Relaxed structures from a DFT study of an adlayer of CH on Ni(111)

They can include metastable forms and reference structures, such as a clean host or a free molecule. Learned potentials proposed many of the starting structures, and made any amorphous part.

A slab (CHNi64, net moment 37.9 μB), relaxed in rev-vdW-DF2 with the first 32 atoms held:
66
Lattice="9.8909 0 0 -4.9455 8.5658 0 0 0 22.5" pbc="T T F"
Ni 0 0 6
Ni 2.473 0 6
Ni 4.946 0 6
Ni 7.418 0 6
Ni -1.236 2.141 6
Ni 1.236 2.141 6
Ni 3.709 2.141 6
Ni 6.182 2.141 6
Ni -2.473 4.283 6
Ni 0 4.283 6
Ni 2.473 4.283 6
Ni 4.946 4.283 6
Ni -3.709 6.424 6
Ni -1.236 6.424 6
Ni 1.236 6.424 6
Ni 3.709 6.424 6
Ni 0 1.428 8.019
Ni 2.473 1.428 8.019
Ni 4.946 1.428 8.019
Ni 7.418 1.428 8.019
Ni -1.236 3.569 8.019
Ni 1.236 3.569 8.019
Ni 3.709 3.569 8.019
Ni 6.182 3.569 8.019
Ni -2.473 5.71 8.019
Ni 0 5.71 8.019
Ni 2.473 5.71 8.019
Ni 4.946 5.71 8.019
Ni -3.709 7.852 8.019
Ni -1.236 7.852 8.019
Ni 1.236 7.852 8.019
Ni 3.709 7.852 8.019
Ni 1.24 0.715 10.037
Ni 3.712 0.712 10.03
Ni 6.19 0.713 10.032
Ni 8.663 0.716 10.037
Ni 0.005 2.853 10.014
Ni 2.473 2.852 10.037
Ni 4.95 2.852 10.031
Ni 7.427 2.854 10.037
Ni -1.231 4.989 10.037
Ni 1.239 4.989 10.037
Ni 3.712 4.993 10.028
Ni 6.188 4.993 10.027
Ni -2.467 7.136 10.031
Ni 0.005 7.132 10.031
Ni 2.477 7.135 10.032
Ni 4.95 7.138 10.028
Ni 3.721 2.134 12.03
Ni 6.184 2.136 12.031
Ni 2.503 4.292 12.025
Ni 4.952 4.279 12.026
Ni 7.401 4.293 12.026
Ni -3.702 6.421 12.026
Ni -1.23 6.425 12.031
Ni 1.244 6.426 12.03
Ni 3.715 6.421 12.027
Ni 4.953 8.535 12.025
Ni -2.46 8.56 12.03
Ni 0.007 8.562 12.029
Ni 2.475 8.558 12.03
Ni 1.263 2.126 12.106
Ni 8.639 2.123 12.104
Ni 0.009 4.306 12.104
C 0.002 2.854 13.225
H -0.002 2.856 14.328

A slab (C4H4Ni64, net moment 32.3 μB), relaxed in rev-vdW-DF2 with the first 32 atoms held:
72
Lattice="9.8909 0 0 -4.9455 8.5658 0 0 0 22.5" pbc="T T F"
Ni 0 0 6
Ni 2.473 0 6
Ni 4.946 0 6
Ni 7.418 0 6
Ni -1.236 2.141 6
Ni 1.236 2.141 6
Ni 3.709 2.141 6
Ni 6.182 2.141 6
Ni -2.473 4.283 6
Ni 0 4.283 6
Ni 2.473 4.283 6
Ni 4.946 4.283 6
Ni -3.709 6.424 6
Ni -1.236 6.424 6
Ni 1.236 6.424 6
Ni 3.709 6.424 6
Ni 0 1.428 8.019
Ni 2.473 1.428 8.019
Ni 4.946 1.428 8.019
Ni 7.418 1.428 8.019
Ni -1.236 3.569 8.019
Ni 1.236 3.569 8.019
Ni 3.709 3.569 8.019
Ni 6.182 3.569 8.019
Ni -2.473 5.71 8.019
Ni 0 5.71 8.019
Ni 2.473 5.71 8.019
Ni 4.946 5.71 8.019
Ni -3.709 7.852 8.019
Ni -1.236 7.852 8.019
Ni 1.236 7.852 8.019
Ni 3.709 7.852 8.019
Ni 1.243 0.707 10.012
Ni 3.716 0.711 10.044
Ni 6.189 0.707 10.013
Ni 8.662 0.711 10.044
Ni 0.007 2.849 10.038
Ni 2.478 2.85 10.039
Ni 4.953 2.849 10.038
Ni 7.424 2.849 10.038
Ni -1.229 4.994 10.044
Ni 1.243 4.99 10.012
Ni 3.716 4.994 10.044
Ni 6.189 4.99 10.013
Ni -2.467 7.132 10.039
Ni 0.007 7.132 10.038
Ni 2.478 7.133 10.038
Ni 4.953 7.131 10.038
Ni -1.223 2.144 12.021
Ni 3.722 2.145 12.021
Ni -1.223 6.428 12.021
Ni 3.722 6.428 12.021
Ni 1.25 2.126 12.105
Ni 6.195 2.127 12.105
Ni -2.441 4.255 12.105
Ni -0.009 4.252 12.104
Ni 2.503 4.255 12.106
Ni 4.936 4.253 12.105
Ni -3.696 6.408 12.105
Ni 1.25 6.41 12.105
Ni -2.442 8.538 12.105
Ni -0.009 8.536 12.105
Ni 2.504 8.538 12.105
Ni 4.936 8.535 12.104
C 1.244 0.683 13.234
C 6.19 0.684 13.234
C 1.243 4.967 13.235
C 6.191 4.964 13.235
H 1.242 0.692 14.336
H 6.188 0.693 14.336
H 1.241 4.976 14.337
H 6.189 4.973 14.338

A slab (C4H4Ni64, net moment 32.5 μB), relaxed in rev-vdW-DF2 with the first 32 atoms held:
72
Lattice="9.8909 0 0 -4.9455 8.5658 0 0 0 22.5" pbc="T T F"
Ni 0 0 6
Ni 2.473 0 6
Ni 4.946 0 6
Ni 7.418 0 6
Ni -1.236 2.141 6
Ni 1.236 2.141 6
Ni 3.709 2.141 6
Ni 6.182 2.141 6
Ni -2.473 4.283 6
Ni 0 4.283 6
Ni 2.473 4.283 6
Ni 4.946 4.283 6
Ni -3.709 6.424 6
Ni -1.236 6.424 6
Ni 1.236 6.424 6
Ni 3.709 6.424 6
Ni 0 1.428 8.019
Ni 2.473 1.428 8.019
Ni 4.946 1.428 8.019
Ni 7.418 1.428 8.019
Ni -1.236 3.569 8.019
Ni 1.236 3.569 8.019
Ni 3.709 3.569 8.019
Ni 6.182 3.569 8.019
Ni -2.473 5.71 8.019
Ni 0 5.71 8.019
Ni 2.473 5.71 8.019
Ni 4.946 5.71 8.019
Ni -3.709 7.852 8.019
Ni -1.236 7.852 8.019
Ni 1.236 7.852 8.019
Ni 3.709 7.852 8.019
Ni 1.242 0.712 10.04
Ni 3.717 0.709 10.015
Ni 6.187 0.712 10.04
Ni 8.662 0.71 10.015
Ni 0.006 2.852 10.04
Ni 2.477 2.852 10.04
Ni 4.951 2.852 10.04
Ni 7.422 2.852 10.04
Ni -1.231 4.995 10.04
Ni 1.244 4.992 10.015
Ni 3.715 4.995 10.04
Ni 6.189 4.992 10.015
Ni -2.467 7.135 10.04
Ni 0.004 7.135 10.04
Ni 2.479 7.135 10.04
Ni 4.95 7.135 10.04
Ni 1.249 2.134 12.014
Ni 6.194 2.134 12.014
Ni -1.224 6.417 12.014
Ni 3.722 6.417 12.014
Ni -1.224 2.155 12.102
Ni 3.721 2.155 12.102
Ni -2.443 4.266 12.104
Ni -0.005 4.266 12.103
Ni 2.503 4.266 12.103
Ni 4.94 4.265 12.102
Ni -3.697 6.438 12.102
Ni 1.249 6.438 12.102
Ni -4.916 8.549 12.104
Ni -2.479 8.548 12.102
Ni 0.029 8.549 12.104
Ni 2.467 8.548 12.102
C 3.719 0.708 13.231
C 8.666 0.708 13.231
C 1.249 4.991 13.231
C 6.192 4.99 13.231
H 3.722 0.706 14.334
H 8.67 0.707 14.334
H 1.255 4.989 14.334
H 6.195 4.988 14.334

A slab (C4H4Ni64, net moment 32.3 μB), relaxed in rev-vdW-DF2 with the first 32 atoms held:
72
Lattice="9.8909 0 0 -4.9455 8.5658 0 0 0 22.5" pbc="T T F"
Ni 0 0 6
Ni 2.473 0 6
Ni 4.946 0 6
Ni 7.418 0 6
Ni -1.236 2.141 6
Ni 1.236 2.141 6
Ni 3.709 2.141 6
Ni 6.182 2.141 6
Ni -2.473 4.283 6
Ni 0 4.283 6
Ni 2.473 4.283 6
Ni 4.946 4.283 6
Ni -3.709 6.424 6
Ni -1.236 6.424 6
Ni 1.236 6.424 6
Ni 3.709 6.424 6
Ni 0 1.428 8.019
Ni 2.473 1.428 8.019
Ni 4.946 1.428 8.019
Ni 7.418 1.428 8.019
Ni -1.236 3.569 8.019
Ni 1.236 3.569 8.019
Ni 3.709 3.569 8.019
Ni 6.182 3.569 8.019
Ni -2.473 5.71 8.019
Ni 0 5.71 8.019
Ni 2.473 5.71 8.019
Ni 4.946 5.71 8.019
Ni -3.709 7.852 8.019
Ni -1.236 7.852 8.019
Ni 1.236 7.852 8.019
Ni 3.709 7.852 8.019
Ni 1.242 0.705 10.011
Ni 3.714 0.708 10.042
Ni 6.189 0.708 10.012
Ni 8.66 0.712 10.043
Ni 0.001 2.847 10.032
Ni 2.477 2.848 10.03
Ni 4.954 2.848 10.038
Ni 7.424 2.85 10.037
Ni -1.232 4.993 10.041
Ni 1.242 4.989 10.033
Ni 3.719 4.996 10.034
Ni 6.191 4.994 10.011
Ni -2.465 7.133 10.043
Ni 0.008 7.137 10.04
Ni 2.478 7.136 10.031
Ni 4.953 7.134 10.039
Ni -1.215 2.151 12.016
Ni 3.713 2.153 12.018
Ni 2.51 4.261 12.035
Ni 3.698 6.418 12.022
Ni 4.94 0.006 12.11
Ni 6.199 2.136 12.1
Ni 1.251 2.157 12.095
Ni 0.014 4.252 12.113
Ni 4.928 4.26 12.099
Ni 7.43 4.252 12.108
Ni -3.695 6.416 12.097
Ni -1.206 6.431 12.113
Ni 1.266 6.393 12.117
Ni -2.446 8.544 12.099
Ni 2.503 8.535 12.1
Ni 4.936 8.538 12.102
C 1.241 0.711 13.221
C 6.21 0.701 13.234
C 6.171 4.979 13.23
C 0.019 5.677 13.254
H 1.236 0.715 14.323
H 6.203 0.704 14.336
H 6.18 4.978 14.332
H 0.017 5.691 14.356

A slab (C4H4Ni64, net moment 32.8 μB), relaxed in rev-vdW-DF2 with the first 32 atoms held:
72
Lattice="9.8909 0 0 -4.9455 8.5658 0 0 0 22.5" pbc="T T F"
Ni 0 0 6
Ni 2.473 0 6
Ni 4.946 0 6
Ni 7.418 0 6
Ni -1.236 2.141 6
Ni 1.236 2.141 6
Ni 3.709 2.141 6
Ni 6.182 2.141 6
Ni -2.473 4.283 6
Ni 0 4.283 6
Ni 2.473 4.283 6
Ni 4.946 4.283 6
Ni -3.709 6.424 6
Ni -1.236 6.424 6
Ni 1.236 6.424 6
Ni 3.709 6.424 6
Ni 0 1.428 8.019
Ni 2.473 1.428 8.019
Ni 4.946 1.428 8.019
Ni 7.418 1.428 8.019
Ni -1.236 3.569 8.019
Ni 1.236 3.569 8.019
Ni 3.709 3.569 8.019
Ni 6.182 3.569 8.019
Ni -2.473 5.71 8.019
Ni 0 5.71 8.019
Ni 2.473 5.71 8.019
Ni 4.946 5.71 8.019
Ni -3.709 7.852 8.019
Ni -1.236 7.852 8.019
Ni 1.236 7.852 8.019
Ni 3.709 7.852 8.019
Ni 1.24 0.716 10.027
Ni 3.714 0.719 10.034
Ni 6.186 0.717 10.034
Ni 8.661 0.716 10.034
Ni 0.004 2.858 10.033
Ni 2.479 2.857 10.034
Ni 4.949 2.857 10.028
Ni 7.423 2.86 10.034
Ni -1.233 4.999 10.028
Ni 1.241 5.001 10.034
Ni 3.713 4.999 10.034
Ni 6.188 4.998 10.034
Ni -2.468 7.14 10.034
Ni 0.006 7.14 10.034
Ni 2.476 7.141 10.027
Ni 4.95 7.143 10.034
Ni 0.042 0.024 12.023
Ni 3.751 2.165 12.023
Ni -2.431 4.307 12.023
Ni 1.278 6.447 12.023
Ni 2.468 0.011 12.101
Ni 1.244 2.13 12.101
Ni 8.654 2.141 12.126
Ni 6.177 2.152 12.101
Ni -0.005 4.294 12.1
Ni 2.472 4.281 12.126
Ni 4.953 4.272 12.1
Ni -1.229 6.413 12.1
Ni 3.703 6.435 12.101
Ni 6.181 6.424 12.126
Ni 0 8.564 12.126
Ni 2.481 8.554 12.101
C 7.401 1.417 13.252
C 1.219 3.558 13.252
C 4.928 5.699 13.252
C -1.254 7.841 13.252
H 7.401 1.417 14.354
H 1.218 3.558 14.354
H 4.927 5.7 14.354
H -1.254 7.84 14.354

A slab (C6H6Ni64, net moment 30.1 μB), relaxed in rev-vdW-DF2 with the first 32 atoms held:
76
Lattice="9.8909 0 0 -4.9455 8.5658 0 0 0 22.5" pbc="T T F"
Ni 0 0 6
Ni 2.473 0 6
Ni 4.946 0 6
Ni 7.418 0 6
Ni -1.236 2.141 6
Ni 1.236 2.141 6
Ni 3.709 2.141 6
Ni 6.182 2.141 6
Ni -2.473 4.283 6
Ni 0 4.283 6
Ni 2.473 4.283 6
Ni 4.946 4.283 6
Ni -3.709 6.424 6
Ni -1.236 6.424 6
Ni 1.236 6.424 6
Ni 3.709 6.424 6
Ni 0 1.428 8.019
Ni 2.473 1.428 8.019
Ni 4.946 1.428 8.019
Ni 7.418 1.428 8.019
Ni -1.236 3.569 8.019
Ni 1.236 3.569 8.019
Ni 3.709 3.569 8.019
Ni 6.182 3.569 8.019
Ni -2.473 5.71 8.019
Ni 0 5.71 8.019
Ni 2.473 5.71 8.019
Ni 4.946 5.71 8.019
Ni -3.709 7.852 8.019
Ni -1.236 7.852 8.019
Ni 1.236 7.852 8.019
Ni 3.709 7.852 8.019
Ni 1.242 0.705 10.019
Ni 3.714 0.716 10.035
Ni 6.19 0.71 10.019
Ni 0.006 2.848 10.025
Ni 2.476 2.85 10.038
Ni 4.951 2.854 10.047
Ni 7.423 2.85 10.024
Ni -1.232 4.995 10.037
Ni 1.245 4.994 10.031
Ni 3.717 4.994 10.039
Ni 6.185 4.994 10.021
Ni -2.466 7.136 10.038
Ni 0.008 7.14 10.037
Ni 2.479 7.139 10.039
Ni 4.953 7.134 10.044
Ni 8.661 0.707 10.051
Ni -1.212 2.175 12.002
Ni 4.933 0.011 12.084
Ni 1.231 2.142 12.093
Ni 3.722 2.146 12.121
Ni 6.222 2.142 12.079
Ni -2.439 4.251 12.091
Ni 0.018 4.253 12.102
Ni 2.481 4.274 12.095
Ni -3.663 6.415 12.091
Ni -1.208 6.428 12.116
Ni 1.24 6.391 12.107
Ni 3.703 6.429 12.083
Ni -2.426 8.548 12.077
Ni 4.963 4.288 12.199
Ni -4.924 8.556 12.194
Ni 2.474 8.559 12.195
C 1.349 0.735 13.26
C 6.109 0.757 13.261
C 3.659 3.563 13.284
C 6.292 5.017 13.267
C 0.011 5.668 13.255
C 3.717 7.78 13.31
H 1.414 0.781 14.359
H 6.03 0.817 14.359
H 3.6 3.521 14.384
H 6.367 5.056 14.366
H 0.01 5.678 14.357
H 3.73 7.69 14.408

A slab (C6H6Ni64, net moment 30.7 μB), relaxed in rev-vdW-DF2 with the first 32 atoms held:
76
Lattice="9.8909 0 0 -4.9455 8.5658 0 0 0 22.5" pbc="T T F"
Ni 0 0 6
Ni 2.473 0 6
Ni 4.946 0 6
Ni 7.418 0 6
Ni -1.236 2.141 6
Ni 1.236 2.141 6
Ni 3.709 2.141 6
Ni 6.182 2.141 6
Ni -2.473 4.283 6
Ni 0 4.283 6
Ni 2.473 4.283 6
Ni 4.946 4.283 6
Ni -3.709 6.424 6
Ni -1.236 6.424 6
Ni 1.236 6.424 6
Ni 3.709 6.424 6
Ni 0 1.428 8.019
Ni 2.473 1.428 8.019
Ni 4.946 1.428 8.019
Ni 7.418 1.428 8.019
Ni -1.236 3.569 8.019
Ni 1.236 3.569 8.019
Ni 3.709 3.569 8.019
Ni 6.182 3.569 8.019
Ni -2.473 5.71 8.019
Ni 0 5.71 8.019
Ni 2.473 5.71 8.019
Ni 4.946 5.71 8.019
Ni -3.709 7.852 8.019
Ni -1.236 7.852 8.019
Ni 1.236 7.852 8.019
Ni 3.709 7.852 8.019
Ni 1.243 0.714 10.012
Ni 3.715 0.714 10.033
Ni 6.188 0.714 10.012
Ni 8.66 0.714 10.033
Ni 0.008 2.855 10.044
Ni 2.476 2.855 10.046
Ni 4.953 2.854 10.044
Ni 7.421 2.855 10.046
Ni 1.242 4.992 10.026
Ni 6.188 4.992 10.026
Ni -2.469 7.134 10.03
Ni 0.004 7.133 10.029
Ni 2.477 7.134 10.03
Ni 4.95 7.133 10.03
Ni -1.231 4.991 10.05
Ni 3.714 4.991 10.05
Ni -1.225 6.455 12.019
Ni 3.721 6.454 12.019
Ni -1.221 2.123 12.079
Ni 1.248 2.101 12.113
Ni 3.724 2.123 12.079
Ni 6.193 2.1 12.113
Ni -3.699 6.436 12.074
Ni 1.246 6.437 12.074
Ni -2.438 8.538 12.092
Ni -0.012 8.54 12.091
Ni 2.509 8.537 12.092
Ni 4.934 8.54 12.091
Ni -2.458 4.274 12.186
Ni 0.016 4.279 12.183
Ni 2.487 4.275 12.186
Ni 4.961 4.277 12.182
C 1.248 0.647 13.233
C 6.195 0.645 13.232
C -1.219 3.48 13.3
C 3.725 3.481 13.3
C 1.254 5.086 13.297
C 6.199 5.084 13.296
H 1.249 0.671 14.335
H 6.196 0.669 14.335
H -1.214 3.378 14.396
H 3.73 3.38 14.396
H 1.251 5.179 14.394
H 6.194 5.177 14.394

A slab (C6H6Ni64, net moment 30.9 μB), relaxed in rev-vdW-DF2 with the first 32 atoms held:
76
Lattice="9.8909 0 0 -4.9455 8.5658 0 0 0 22.5" pbc="T T F"
Ni 0 0 6
Ni 2.473 0 6
Ni 4.946 0 6
Ni 7.418 0 6
Ni -1.236 2.141 6
Ni 1.236 2.141 6
Ni 3.709 2.141 6
Ni 6.182 2.141 6
Ni -2.473 4.283 6
Ni 0 4.283 6
Ni 2.473 4.283 6
Ni 4.946 4.283 6
Ni -3.709 6.424 6
Ni -1.236 6.424 6
Ni 1.236 6.424 6
Ni 3.709 6.424 6
Ni 0 1.428 8.019
Ni 2.473 1.428 8.019
Ni 4.946 1.428 8.019
Ni 7.418 1.428 8.019
Ni -1.236 3.569 8.019
Ni 1.236 3.569 8.019
Ni 3.709 3.569 8.019
Ni 6.182 3.569 8.019
Ni -2.473 5.71 8.019
Ni 0 5.71 8.019
Ni 2.473 5.71 8.019
Ni 4.946 5.71 8.019
Ni -3.709 7.852 8.019
Ni -1.236 7.852 8.019
Ni 1.236 7.852 8.019
Ni 3.709 7.852 8.019
Ni 1.24 0.707 10.039
Ni 3.716 0.709 10.022
Ni 6.191 0.713 10.035
Ni 8.662 0.711 10.049
Ni 0.002 2.85 10.04
Ni 2.48 2.85 10.028
Ni 4.955 2.855 10.032
Ni 7.425 2.851 10.025
Ni -1.233 4.989 10.039
Ni 1.243 4.992 10.022
Ni 3.718 4.996 10.034
Ni 6.189 4.994 10.049
Ni -2.471 7.133 10.04
Ni 0.007 7.133 10.028
Ni 2.483 7.138 10.032
Ni 4.953 7.134 10.025
Ni 2.53 0.018 12.015
Ni 0.057 4.3 12.015
Ni 1.26 2.139 12.103
Ni 3.715 2.111 12.094
Ni 6.181 2.131 12.073
Ni 2.461 4.278 12.096
Ni 4.92 4.256 12.118
Ni -1.212 6.421 12.103
Ni 1.242 6.394 12.094
Ni 3.709 6.413 12.073
Ni 2.447 8.539 12.119
Ni -0.012 8.561 12.096
Ni -1.215 2.134 12.178
Ni -2.455 4.28 12.173
Ni -3.688 6.417 12.178
Ni -4.927 8.563 12.173
C 3.666 3.527 13.249
C 1.193 7.809 13.249
C 0.078 1.456 13.309
C 7.36 2.805 13.286
C -2.395 5.738 13.309
C 4.887 7.088 13.286
H 0.14 1.483 14.408
H 7.262 2.753 14.383
H 3.684 3.537 14.351
H -2.333 5.766 14.408
H 4.789 7.037 14.383
H 1.211 7.819 14.351

A slab (C6H6Ni64, net moment 30.8 μB), relaxed in rev-vdW-DF2 with the first 32 atoms held:
76
Lattice="9.8909 0 0 -4.9455 8.5658 0 0 0 22.5" pbc="T T F"
Ni 0 0 6
Ni 2.473 0 6
Ni 4.946 0 6
Ni 7.418 0 6
Ni -1.236 2.141 6
Ni 1.236 2.141 6
Ni 3.709 2.141 6
Ni 6.182 2.141 6
Ni -2.473 4.283 6
Ni 0 4.283 6
Ni 2.473 4.283 6
Ni 4.946 4.283 6
Ni -3.709 6.424 6
Ni -1.236 6.424 6
Ni 1.236 6.424 6
Ni 3.709 6.424 6
Ni 0 1.428 8.019
Ni 2.473 1.428 8.019
Ni 4.946 1.428 8.019
Ni 7.418 1.428 8.019
Ni -1.236 3.569 8.019
Ni 1.236 3.569 8.019
Ni 3.709 3.569 8.019
Ni 6.182 3.569 8.019
Ni -2.473 5.71 8.019
Ni 0 5.71 8.019
Ni 2.473 5.71 8.019
Ni 4.946 5.71 8.019
Ni -3.709 7.852 8.019
Ni -1.236 7.852 8.019
Ni 1.236 7.852 8.019
Ni 3.709 7.852 8.019
Ni 1.241 0.708 10.019
Ni 3.715 0.718 10.035
Ni 6.19 0.708 10.02
Ni 0.009 2.849 10.026
Ni 7.421 2.849 10.025
Ni 2.478 2.855 10.049
Ni 4.949 2.854 10.047
Ni -1.231 4.997 10.037
Ni 1.248 4.993 10.02
Ni 3.714 4.991 10.047
Ni 6.182 4.993 10.019
Ni -2.47 7.137 10.033
Ni 0.007 7.136 10.031
Ni 2.479 7.134 10.043
Ni 4.949 7.133 10.043
Ni 8.66 0.707 10.052
Ni -1.223 2.167 12.006
Ni -1.224 6.428 12.019
Ni 1.228 2.127 12.093
Ni 3.726 2.141 12.113
Ni 6.215 2.131 12.089
Ni -2.424 4.253 12.086
Ni -0.022 4.253 12.087
Ni -3.664 6.412 12.094
Ni 1.214 6.414 12.091
Ni 3.721 6.437 12.085
Ni -2.425 8.545 12.079
Ni -0.022 8.546 12.078
Ni 2.469 4.281 12.189
Ni 4.974 4.285 12.184
Ni -4.92 8.559 12.196
Ni 2.471 8.558 12.2
C 1.354 0.726 13.264
C 6.089 0.734 13.262
C 3.725 3.532 13.306
C 1.141 5.014 13.262
C 6.304 5.008 13.263
C 3.721 7.792 13.312
H 1.426 0.782 14.362
H 6.012 0.795 14.359
H 3.73 3.451 14.405
H 1.085 5.067 14.362
H 6.357 5.056 14.363
H 3.728 7.693 14.409

A slab (C8H8Ni64, net moment 28.4 μB), relaxed in rev-vdW-DF2 with the first 32 atoms held:
80
Lattice="9.8909 0 0 -4.9455 8.5658 0 0 0 22.5" pbc="T T F"
Ni 0 0 6
Ni 2.473 0 6
Ni 4.946 0 6
Ni 7.418 0 6
Ni -1.236 2.141 6
Ni 1.236 2.141 6
Ni 3.709 2.141 6
Ni 6.182 2.141 6
Ni -2.473 4.283 6
Ni 0 4.283 6
Ni 2.473 4.283 6
Ni 4.946 4.283 6
Ni -3.709 6.424 6
Ni -1.236 6.424 6
Ni 1.236 6.424 6
Ni 3.709 6.424 6
Ni 0 1.428 8.019
Ni 2.473 1.428 8.019
Ni 4.946 1.428 8.019
Ni 7.418 1.428 8.019
Ni -1.236 3.569 8.019
Ni 1.236 3.569 8.019
Ni 3.709 3.569 8.019
Ni 6.182 3.569 8.019
Ni -2.473 5.71 8.019
Ni 0 5.71 8.019
Ni 2.473 5.71 8.019
Ni 4.946 5.71 8.019
Ni -3.709 7.852 8.019
Ni -1.236 7.852 8.019
Ni 1.236 7.852 8.019
Ni 3.709 7.852 8.019
Ni 1.24 0.711 10.025
Ni 3.713 0.71 10.041
Ni 6.186 0.711 10.025
Ni 8.658 0.71 10.041
Ni 0.004 2.856 10.035
Ni 2.475 2.856 10.036
Ni 4.95 2.856 10.035
Ni 7.421 2.856 10.036
Ni -1.233 4.993 10.041
Ni 1.24 4.994 10.025
Ni 3.712 4.993 10.041
Ni 6.186 4.994 10.025
Ni -2.47 7.139 10.036
Ni 0.004 7.138 10.035
Ni 2.475 7.139 10.036
Ni 4.95 7.138 10.035
Ni 1.246 2.134 12.072
Ni 6.191 2.134 12.072
Ni -1.225 2.154 12.077
Ni 3.72 2.154 12.077
Ni -3.7 6.417 12.072
Ni -1.225 6.437 12.077
Ni 1.246 6.417 12.072
Ni 3.72 6.437 12.077
Ni 0.01 0 12.166
Ni 4.955 0 12.166
Ni -2.459 4.281 12.173
Ni 0.01 4.283 12.166
Ni 2.486 4.281 12.174
Ni 4.956 4.283 12.166
Ni -2.459 8.564 12.173
Ni 2.486 8.564 12.173
C 1.248 0.779 13.29
C 6.193 0.779 13.29
C -1.222 3.51 13.297
C 3.724 3.51 13.297
C 1.248 5.062 13.29
C 6.193 5.062 13.29
C -1.222 7.794 13.298
C 3.724 7.793 13.296
H 1.244 0.884 14.387
H 6.189 0.884 14.387
H -1.216 3.418 14.395
H 3.729 3.418 14.395
H 1.244 5.167 14.387
H 6.189 5.167 14.387
H -1.216 7.702 14.396
H 3.729 7.7 14.394

A slab (C8H8Ni64, net moment 28.6 μB), relaxed in rev-vdW-DF2 with the first 32 atoms held:
80
Lattice="9.8909 0 0 -4.9455 8.5658 0 0 0 22.5" pbc="T T F"
Ni 0 0 6
Ni 2.473 0 6
Ni 4.946 0 6
Ni 7.418 0 6
Ni -1.236 2.141 6
Ni 1.236 2.141 6
Ni 3.709 2.141 6
Ni 6.182 2.141 6
Ni -2.473 4.283 6
Ni 0 4.283 6
Ni 2.473 4.283 6
Ni 4.946 4.283 6
Ni -3.709 6.424 6
Ni -1.236 6.424 6
Ni 1.236 6.424 6
Ni 3.709 6.424 6
Ni 0 1.428 8.019
Ni 2.473 1.428 8.019
Ni 4.946 1.428 8.019
Ni 7.418 1.428 8.019
Ni -1.236 3.569 8.019
Ni 1.236 3.569 8.019
Ni 3.709 3.569 8.019
Ni 6.182 3.569 8.019
Ni -2.473 5.71 8.019
Ni 0 5.71 8.019
Ni 2.473 5.71 8.019
Ni 4.946 5.71 8.019
Ni -3.709 7.852 8.019
Ni -1.236 7.852 8.019
Ni 1.236 7.852 8.019
Ni 3.709 7.852 8.019
Ni 1.239 0.707 10.02
Ni 3.711 0.711 10.04
Ni 6.188 0.714 10.024
Ni 8.66 0.702 10.031
Ni 0 2.857 10.031
Ni 2.47 2.851 10.036
Ni 4.946 2.855 10.04
Ni 7.42 2.858 10.027
Ni 1.23 4.99 10.03
Ni 3.709 4.992 10.039
Ni 6.187 4.992 10.03
Ni 0.008 7.145 10.043
Ni 2.483 7.142 10.023
Ni 4.962 7.132 10.037
Ni -1.236 5.007 10.061
Ni -2.454 7.134 10.056
Ni 8.659 2.118 12.041
Ni 2.463 0.001 12.14
Ni 1.225 2.137 12.076
Ni 6.193 2.147 12.066
Ni 3.701 2.166 12.107
Ni 2.462 4.278 12.103
Ni -3.672 6.403 12.077
Ni 1.3 6.403 12.052
Ni 3.723 6.419 12.074
Ni 4.955 0.036 12.165
Ni 0.014 4.243 12.184
Ni -2.457 4.264 12.184
Ni 4.937 4.287 12.188
Ni 4.947 8.546 12.159
Ni 2.485 8.552 12.17
Ni -1.147 6.44 12.255
C 1.238 0.77 13.28
C 6.213 0.798 13.286
C -1.236 3.426 13.29
C 3.646 3.565 13.288
C 6.194 5.048 13.299
C 0.225 5.678 13.302
C 3.713 7.771 13.296
C -1.257 7.954 13.339
H 1.235 0.856 14.379
H 6.217 0.902 14.384
H -1.246 3.355 14.389
H 3.595 3.512 14.388
H 6.197 5.145 14.397
H 0.297 5.744 14.399
H 3.728 7.695 14.395
H -1.235 7.992 14.44

A slab (C8H8Ni64, net moment 30.9 μB), relaxed in rev-vdW-DF2 with the first 32 atoms held:
80
Lattice="9.8909 0 0 -4.9455 8.5658 0 0 0 22.5" pbc="T T F"
Ni 0 0 6
Ni 2.473 0 6
Ni 4.946 0 6
Ni 7.418 0 6
Ni -1.236 2.141 6
Ni 1.236 2.141 6
Ni 3.709 2.141 6
Ni 6.182 2.141 6
Ni -2.473 4.283 6
Ni 0 4.283 6
Ni 2.473 4.283 6
Ni 4.946 4.283 6
Ni -3.709 6.424 6
Ni -1.236 6.424 6
Ni 1.236 6.424 6
Ni 3.709 6.424 6
Ni 0 1.428 8.019
Ni 2.473 1.428 8.019
Ni 4.946 1.428 8.019
Ni 7.418 1.428 8.019
Ni -1.236 3.569 8.019
Ni 1.236 3.569 8.019
Ni 3.709 3.569 8.019
Ni 6.182 3.569 8.019
Ni -2.473 5.71 8.019
Ni 0 5.71 8.019
Ni 2.473 5.71 8.019
Ni 4.946 5.71 8.019
Ni -3.709 7.852 8.019
Ni -1.236 7.852 8.019
Ni 1.236 7.852 8.019
Ni 3.709 7.852 8.019
Ni 1.239 0.715 10.043
Ni 3.713 0.712 10.014
Ni 6.184 0.715 10.044
Ni 8.658 0.712 10.014
Ni 0.004 2.853 10.043
Ni 2.473 2.853 10.043
Ni 4.95 2.853 10.043
Ni 7.418 2.853 10.044
Ni -1.234 4.998 10.044
Ni 1.24 4.995 10.014
Ni 3.712 4.998 10.044
Ni 6.185 4.995 10.014
Ni -2.468 7.136 10.043
Ni 0 7.136 10.044
Ni 2.477 7.136 10.043
Ni 4.946 7.136 10.043
Ni 1.243 2.138 12.028
Ni 6.189 2.138 12.028
Ni -1.23 6.42 12.028
Ni 3.716 6.42 12.028
Ni -1.229 2.137 12.134
Ni 3.716 2.136 12.134
Ni -2.463 4.277 12.144
Ni 0.008 4.279 12.134
Ni 2.482 4.277 12.144
Ni 4.953 4.279 12.134
Ni -3.702 6.419 12.134
Ni 1.243 6.419 12.134
Ni -4.936 8.56 12.144
Ni -2.465 8.562 12.134
Ni 0.009 8.56 12.144
Ni 2.481 8.562 12.134
C 3.715 0.71 13.303
C 8.661 0.711 13.303
C -1.222 3.561 13.307
C 3.723 3.561 13.307
C 1.243 4.993 13.303
C 6.188 4.993 13.303
C -3.696 7.844 13.307
C 1.25 7.844 13.307
H 3.707 0.715 14.404
H 8.652 0.716 14.404
H -1.215 3.557 14.408
H 3.729 3.557 14.408
H 1.235 4.998 14.404
H 6.18 4.998 14.404
H -3.689 7.841 14.408
H 1.257 7.84 14.408
